Relaxed structures: Pm-3m Ba3SnO(100) on Fd-3m TiW(111) [bcc (111)]

3 cells of Ba3SnO(100) on 5 of TiW(111), with [011] along [1-21]; the film is strained by +1.0% and −2.8% in the plane and +0.8% along its normal. The learned potential PET-MAD placed the film on the substrate, for up to three pairs of terminations. DFT then relaxed up to 6 Å on each side of the interface, with the rest of the substrate held and the rest of the film rigid, and the same atoms of each slab alone.

The interface (27 Ba, 9 O, 9 Sn, 40 Ti and 40 W atoms), relaxed in r2SCAN+rVV10:
125
Lattice="0 7.7663 0 -11.2096 -3.8831 0 0 0 43.2" pbc="T T F"
Ti -8.964 -0.002 7.001
Ti -4.48 -0.002 7.001
Ti -11.206 3.881 7.001
Ti -6.722 3.881 7.001
Ti -2.238 3.881 7.001
W -8.963 -2.596 7.999
W -11.205 1.287 7.999
W -6.721 1.287 7.999
W -2.237 1.287 7.999
W -4.479 5.17 7.999
W -11.206 -1.299 8.693
W -6.722 -1.299 8.693
W -8.964 2.584 8.693
W -4.48 2.584 8.693
W -2.239 6.467 8.693
Ti -8.967 0 9.668
Ti -4.484 0 9.668
Ti 0 0 9.668
Ti -6.726 3.883 9.668
Ti -2.242 3.883 9.668
Ti -8.968 -2.589 10.612
Ti -6.726 1.294 10.612
Ti -2.242 1.294 10.612
Ti -4.484 5.177 10.612
Ti 0 5.177 10.612
W -6.726 -1.295 11.505
W -8.968 2.588 11.505
W -4.484 2.588 11.505
W -0.001 2.588 11.505
W -2.243 6.471 11.505
W -8.968 0 12.414
W -4.484 0 12.414
W 0 0 12.414
W -6.726 3.883 12.414
W -2.242 3.883 12.414
Ti -8.968 -2.589 13.329
Ti -6.726 1.294 13.329
Ti -2.242 1.294 13.329
Ti -4.484 5.177 13.329
Ti 0 5.178 13.329
Ti -6.726 -1.294 14.245
Ti -8.968 2.589 14.245
Ti -4.484 2.589 14.245
Ti 0 2.589 14.245
Ti -2.242 6.472 14.245
W -8.968 0 15.16
W -4.484 0 15.16
W 0 0 15.16
W -6.726 3.883 15.16
W -2.242 3.883 15.16
W -2.219 1.289 16.044
W -8.986 -2.596 16.055
W -11.208 1.308 16.079
W -6.737 1.299 16.096
W -4.474 5.183 16.073
Ti -6.74 -1.322 16.922
Ti -4.464 2.577 16.928
Ti 0.001 2.605 16.939
Ti -8.978 2.603 17.013
Ti -2.231 6.494 16.982
Ti -8.999 0.042 17.916
Ti -4.517 -0.017 17.944
Ti -2.193 3.904 17.893
Ti -0.004 7.757 17.925
Ti -6.709 3.827 17.995
W -4.429 5.186 18.721
W -6.751 1.283 18.833
W -9.064 -2.605 18.851
W -2.16 1.26 18.855
W -0.008 5.217 18.944
W -6.838 -1.418 19.427
W -4.369 2.48 19.432
W -8.919 2.618 19.726
W -0.018 2.649 19.704
W -2.3 6.502 19.738
Ti -11.191 -3.686 20.545
Ti -8.966 0.024 20.58
Ti -2.329 3.995 20.559
Ti -5.079 -0.36 20.668
Ti -5.77 3.943 20.745
Sn -7.187 1.702 22.151
Ba -7.86 -2.474 22.431
Ba -3.308 1.533 22.45
Ba -11.175 1.8 22.532
Sn -3.724 5.615 22.535
Sn -11.161 -1.617 22.614
Ba -5.574 -0.204 25.048
Ba -5.593 3.68 25.114
Ba -9.22 0.024 25.208
O -7.467 -2.065 25.277
O -3.696 1.804 25.279
O -11.161 1.887 25.334
Ba -1.871 3.831 25.265
Ba -1.845 -0.09 25.356
Ba -9.404 3.913 25.388
Sn -11.175 -2.034 27.962
Ba -7.441 -2.032 27.962
Sn -7.439 1.85 27.962
Ba -11.177 1.851 27.962
Ba -3.704 1.851 27.962
Sn -3.702 5.733 27.962
O -7.44 -2.032 30.704
Ba -9.309 -0.091 30.702
Ba -5.57 -0.093 30.702
Ba -1.835 -0.091 30.702
O -11.177 1.851 30.704
O -3.704 1.851 30.704
Ba -9.307 3.79 30.702
Ba -5.572 3.793 30.702
Ba -1.834 3.79 30.702
Ba -7.445 -2.038 33.442
Ba -11.182 1.845 33.442
Ba -3.709 1.845 33.442
Sn -11.176 -2.036 33.623
Sn -7.439 1.847 33.623
Sn -3.702 5.73 33.623
O -7.436 -2.037 36.006
O -11.172 1.846 36.006
O -3.699 1.846 36.006
Ba -9.309 -0.097 36.191
Ba -5.571 -0.106 36.197
Ba -1.836 -0.097 36.191
Ba -9.307 3.777 36.197
Ba -5.573 3.786 36.191
Ba -1.834 3.777 36.197

The strained slab of Pm-3m Ba3SnO(100) alone (27 Ba, 9 O and 9 Sn atoms), relaxed in r2SCAN+rVV10:
45
Lattice="0 7.7663 0 -11.2096 -3.8831 0 0 0 28" pbc="T T F"
Ba -7.418 -2.03 7.121
Ba -11.155 1.853 7.119
Ba -3.682 1.853 7.119
Sn -11.155 -2.03 7.624
Sn -7.418 1.853 7.624
Sn -3.681 5.736 7.624
O -7.418 -2.03 9.903
O -11.155 1.853 9.905
O -3.682 1.853 9.905
Ba -9.286 -0.089 9.971
Ba -5.55 -0.088 9.972
Ba -1.813 -0.088 9.972
Ba -9.286 3.794 9.972
Ba -5.549 3.795 9.971
Ba -1.813 3.794 9.972
Sn -11.154 -2.031 12.722
Ba -7.42 -2.03 12.722
Ba -11.156 1.853 12.722
Sn -7.417 1.852 12.722
Ba -3.683 1.853 12.722
Sn -3.681 5.735 12.722
O -7.419 -2.03 15.464
Ba -9.287 -0.088 15.462
Ba -5.549 -0.091 15.462
Ba -1.814 -0.088 15.462
O -11.155 1.853 15.464
O -3.682 1.853 15.464
Ba -9.285 3.792 15.462
Ba -5.551 3.795 15.462
Ba -1.812 3.792 15.462
Ba -7.424 -2.036 18.202
Ba -11.16 1.847 18.202
Ba -3.687 1.847 18.202
Sn -11.154 -2.034 18.384
Sn -7.418 1.849 18.384
Sn -3.681 5.732 18.384
O -7.414 -2.035 20.766
O -11.151 1.848 20.766
O -3.678 1.848 20.766
Ba -9.288 -0.095 20.951
Ba -5.55 -0.104 20.957
Ba -1.815 -0.095 20.951
Ba -9.286 3.779 20.957
Ba -5.552 3.788 20.951
Ba -1.813 3.779 20.957

The interface (27 Ba, 9 O, 9 Sn, 40 Ti and 40 W atoms), relaxed in r2SCAN+rVV10:
125
Lattice="0 7.7663 0 -11.2096 -3.8831 0 0 0 43.2" pbc="T T F"
Ti -8.964 -0.002 6.773
Ti -4.48 -0.002 6.773
Ti -11.206 3.881 6.773
Ti -6.722 3.881 6.773
Ti -2.238 3.881 6.773
W -8.963 -2.596 7.77
W -11.205 1.287 7.77
W -6.721 1.287 7.77
W -2.237 1.287 7.77
W -4.479 5.17 7.77
W -11.206 -1.299 8.465
W -6.722 -1.299 8.465
W -8.964 2.584 8.465
W -4.48 2.584 8.465
W -2.239 6.467 8.465
Ti -8.967 0 9.44
Ti -4.484 0 9.44
Ti 0 0 9.44
Ti -6.726 3.883 9.44
Ti -2.242 3.883 9.44
Ti -8.968 -2.589 10.384
Ti -6.726 1.294 10.384
Ti -2.242 1.294 10.384
Ti -4.484 5.177 10.384
Ti 0 5.177 10.384
W -6.726 -1.295 11.277
W -8.968 2.588 11.277
W -4.484 2.588 11.277
W -0.001 2.588 11.277
W -2.243 6.471 11.277
W -8.968 0 12.186
W -4.484 0 12.186
W 0 0 12.186
W -6.726 3.883 12.186
W -2.242 3.883 12.186
Ti -8.968 -2.589 13.101
Ti -6.726 1.294 13.101
Ti -2.242 1.294 13.101
Ti -4.484 5.177 13.101
Ti 0 5.178 13.101
Ti -6.726 -1.294 14.016
Ti -8.968 2.589 14.016
Ti -4.484 2.589 14.016
Ti 0 2.589 14.016
Ti -2.242 6.472 14.016
W -8.968 0 14.932
W -4.484 0 14.932
W 0 0 14.932
W -6.726 3.883 14.932
W -2.242 3.883 14.932
W -11.196 1.297 15.834
W -6.722 1.291 15.84
W -2.256 1.3 15.835
W -8.947 -2.575 15.863
W -4.506 5.188 15.863
Ti -8.931 2.572 16.742
Ti -4.52 2.577 16.744
Ti 0.001 2.596 16.709
Ti -2.244 6.481 16.709
Ti -6.728 -1.29 16.833
Ti -11.133 3.88 17.617
Ti -2.314 3.88 17.612
Ti -6.724 3.886 17.71
Ti -8.953 -0.001 17.757
Ti -4.5 -0.003 17.767
W -2.236 1.298 18.581
W -0.01 5.18 18.58
W -8.91 -2.566 18.652
W -6.726 1.317 18.725
W -4.538 5.2 18.652
W -0.053 2.586 19.27
W -2.182 6.477 19.273
W -8.931 2.559 19.37
W -4.513 2.563 19.372
W -6.72 -1.249 19.473
Ti -11.009 3.9 20.144
Ti -2.426 3.902 20.141
Ti -9.5 0.025 20.504
Ti -3.946 0.024 20.509
Ti -6.715 3.931 20.462
O -10.022 0.02 22.402
O -3.413 0.025 22.405
Ba -1.329 1.761 22.395
O -6.714 3.844 22.393
Ba -0.897 5.643 22.39
Ba -8.775 -2.259 22.651
Ba -4.662 5.512 22.657
Ba -8.443 1.896 22.972
Ba -4.982 1.903 22.985
Ba -10.492 -0.152 25.363
Ba -2.935 -0.155 25.365
Sn -10.479 3.733 25.406
Sn -2.949 3.736 25.409
Sn -6.714 -0.202 25.468
Ba -6.717 3.955 25.504
Ba -8.582 -2.061 28.109
O -10.45 -0.119 28.11
O -2.977 -0.119 28.11
Ba -8.58 1.82 28.109
Ba -4.845 1.822 28.109
Ba -1.107 1.82 28.109
O -6.713 3.764 28.11
Ba -4.843 5.703 28.109
Ba -1.109 5.706 28.109
Ba -10.451 -0.119 30.851
Sn -6.712 -0.121 30.851
Ba -2.978 -0.119 30.851
Sn -10.448 3.763 30.851
Ba -6.714 3.764 30.851
Sn -2.975 3.763 30.851
Ba -8.575 -2.055 33.577
Ba -8.577 1.824 33.574
Ba -4.838 1.829 33.577
Ba -1.104 1.824 33.574
Ba -4.84 5.707 33.574
Ba -1.102 5.712 33.577
O -10.448 -0.113 33.727
O -2.975 -0.113 33.727
O -6.712 3.77 33.727
Sn -6.711 -0.116 36.031
Sn -10.448 3.768 36.031
Sn -2.975 3.768 36.031
Ba -10.45 -0.12 36.502
Ba -2.977 -0.12 36.502
Ba -6.713 3.764 36.502

The strained slab of Pm-3m Ba3SnO(100) alone (27 Ba, 9 O and 9 Sn atoms), relaxed in r2SCAN+rVV10:
45
Lattice="0 7.7663 0 -11.2096 -3.8831 0 0 0 28" pbc="T T F"
Ba -8.581 -2.09 7.04
Ba -8.58 1.792 6.997
Ba -4.844 1.793 7.04
Ba -1.107 1.792 6.997
Ba -4.843 5.675 6.997
Ba -1.108 5.676 7.04
O -10.449 -0.149 7.235
O -2.976 -0.149 7.235
O -6.712 3.734 7.235
Sn -6.712 -0.148 9.681
Sn -10.449 3.735 9.681
Sn -2.976 3.735 9.681
Ba -10.449 -0.148 9.808
Ba -2.976 -0.148 9.808
Ba -6.713 3.736 9.808
Ba -8.581 -2.086 12.55
Ba -8.579 1.795 12.55
Ba -4.844 1.797 12.55
Ba -1.106 1.795 12.55
Ba -4.842 5.678 12.55
Ba -1.108 5.68 12.55
O -10.449 -0.145 12.551
O -2.976 -0.145 12.551
O -6.712 3.739 12.551
Ba -10.45 -0.145 15.291
Sn -6.711 -0.146 15.291
Ba -2.977 -0.145 15.291
Sn -10.447 3.737 15.291
Ba -6.713 3.738 15.291
Sn -2.974 3.737 15.291
Ba -8.574 -2.08 18.018
Ba -8.575 1.799 18.015
Ba -4.837 1.803 18.018
Ba -1.103 1.799 18.015
Ba -4.839 5.682 18.015
Ba -1.101 5.686 18.018
O -10.447 -0.139 18.168
O -2.974 -0.139 18.168
O -6.711 3.745 18.168
Sn -6.71 -0.141 20.472
Sn -10.447 3.742 20.472
Sn -2.974 3.742 20.472
Ba -10.449 -0.145 20.943
Ba -2.976 -0.145 20.943
Ba -6.712 3.738 20.943

The interface (27 Ba, 9 O, 9 Sn, 40 Ti and 40 W atoms), relaxed in r2SCAN+rVV10:
125
Lattice="0 7.7663 0 -11.2096 -3.8831 0 0 0 43.2" pbc="T T F"
W -8.967 -0.005 7.074
W -4.483 -0.005 7.074
W -6.725 3.878 7.074
W -2.241 3.878 7.074
W 0.001 7.761 7.074
W -8.964 -2.593 7.784
W -11.206 1.29 7.784
W -6.722 1.29 7.784
W -2.239 1.29 7.784
W -4.48 5.173 7.784
Ti -11.207 -1.298 8.471
Ti -6.723 -1.298 8.471
Ti -8.965 2.585 8.471
Ti -4.481 2.585 8.471
Ti -2.24 6.468 8.471
Ti -8.968 -0.001 9.546
Ti -4.484 -0.001 9.546
Ti -6.726 3.882 9.546
Ti -2.242 3.882 9.546
Ti 0 7.765 9.546
W -8.969 -2.591 10.44
W -6.727 1.292 10.44
W -2.243 1.292 10.44
W -4.485 5.176 10.44
W -0.001 5.176 10.44
W -6.727 -1.295 11.346
W -8.969 2.588 11.346
W -4.485 2.588 11.346
W -0.001 2.588 11.346
W -2.243 6.471 11.346
Ti -8.968 0 12.252
Ti -4.484 0 12.252
Ti 0 0 12.252
Ti -6.726 3.883 12.252
Ti -2.242 3.883 12.252
Ti -8.968 -2.589 13.167
Ti -6.726 1.294 13.167
Ti -2.242 1.294 13.167
Ti -4.484 5.177 13.167
Ti 0 5.178 13.167
W -6.726 -1.294 14.082
W -8.968 2.589 14.082
W -4.484 2.589 14.082
W 0 2.589 14.082
W -2.242 6.472 14.082
W -8.968 0 14.998
W -4.484 0 14.998
W 0 0 14.998
W -6.726 3.883 14.998
W -2.242 3.883 14.998
Ti -8.965 -2.6 15.912
Ti -6.721 1.277 15.907
Ti -2.241 1.267 15.9
Ti -0.012 5.157 15.897
Ti -4.494 5.17 15.962
Ti -8.955 2.543 16.74
Ti -11.192 -1.339 16.79
Ti -6.751 -1.285 16.833
Ti -4.492 2.585 16.809
Ti -2.259 6.444 16.814
W -4.475 -0.011 17.733
W -11.194 3.853 17.744
W -2.285 3.861 17.712
W -8.992 -0.07 17.784
W -6.703 3.934 17.759
W -0.05 5.126 18.522
W -8.957 -2.643 18.645
W -6.618 1.325 18.607
W -2.29 1.279 18.568
W -4.49 5.234 18.75
Ti -8.877 2.396 19.252
Ti -0.079 2.384 19.416
Ti -6.897 -1.198 19.624
Ti -4.366 2.699 19.656
Ti -2.183 6.646 19.66
Ti -4.742 0.316 20.326
Ti -1.976 4.2 20.339
Ti -6.846 3.865 20.354
Ti -10.594 3.382 20.5
Ti -10.178 0.326 20.659
Sn -8.813 -2.203 21.807
Ba -8.011 1.408 22.369
Ba -1.293 1.634 22.372
Ba -4.661 5.663 22.368
Sn -4.697 2.184 22.573
Sn -0.899 5.728 22.556
Ba -10.257 -0.139 25.046
Ba -10.233 3.746 24.986
Ba -6.592 3.911 25.12
Ba -2.759 -0.099 25.212
O -8.36 1.847 25.197
O -0.916 1.835 25.189
Ba -2.768 3.836 25.194
O -4.676 5.772 25.229
Ba -6.4 0.056 25.296
Sn -8.393 -2.015 27.873
Ba -8.396 1.87 27.873
Sn -4.657 1.868 27.873
Ba -0.923 1.87 27.873
Ba -4.659 5.753 27.873
Sn -0.92 5.752 27.873
Ba -10.262 -0.074 30.613
Ba -6.527 -0.072 30.613
Ba -2.789 -0.074 30.613
O -8.395 1.87 30.615
O -0.922 1.87 30.615
Ba -10.264 3.811 30.613
Ba -6.525 3.809 30.613
Ba -2.79 3.811 30.613
O -4.659 5.753 30.615
Ba -8.4 1.863 33.353
Ba -0.927 1.863 33.353
Ba -4.664 5.747 33.353
Sn -8.394 -2.017 33.535
Sn -4.657 1.866 33.535
Sn -0.921 5.749 33.535
O -8.391 1.865 35.917
O -0.917 1.865 35.917
O -4.654 5.748 35.917
Ba -10.262 -0.087 36.108
Ba -6.528 -0.078 36.102
Ba -2.789 -0.087 36.108
Ba -10.264 3.805 36.102
Ba -6.526 3.796 36.108
Ba -2.791 3.805 36.102
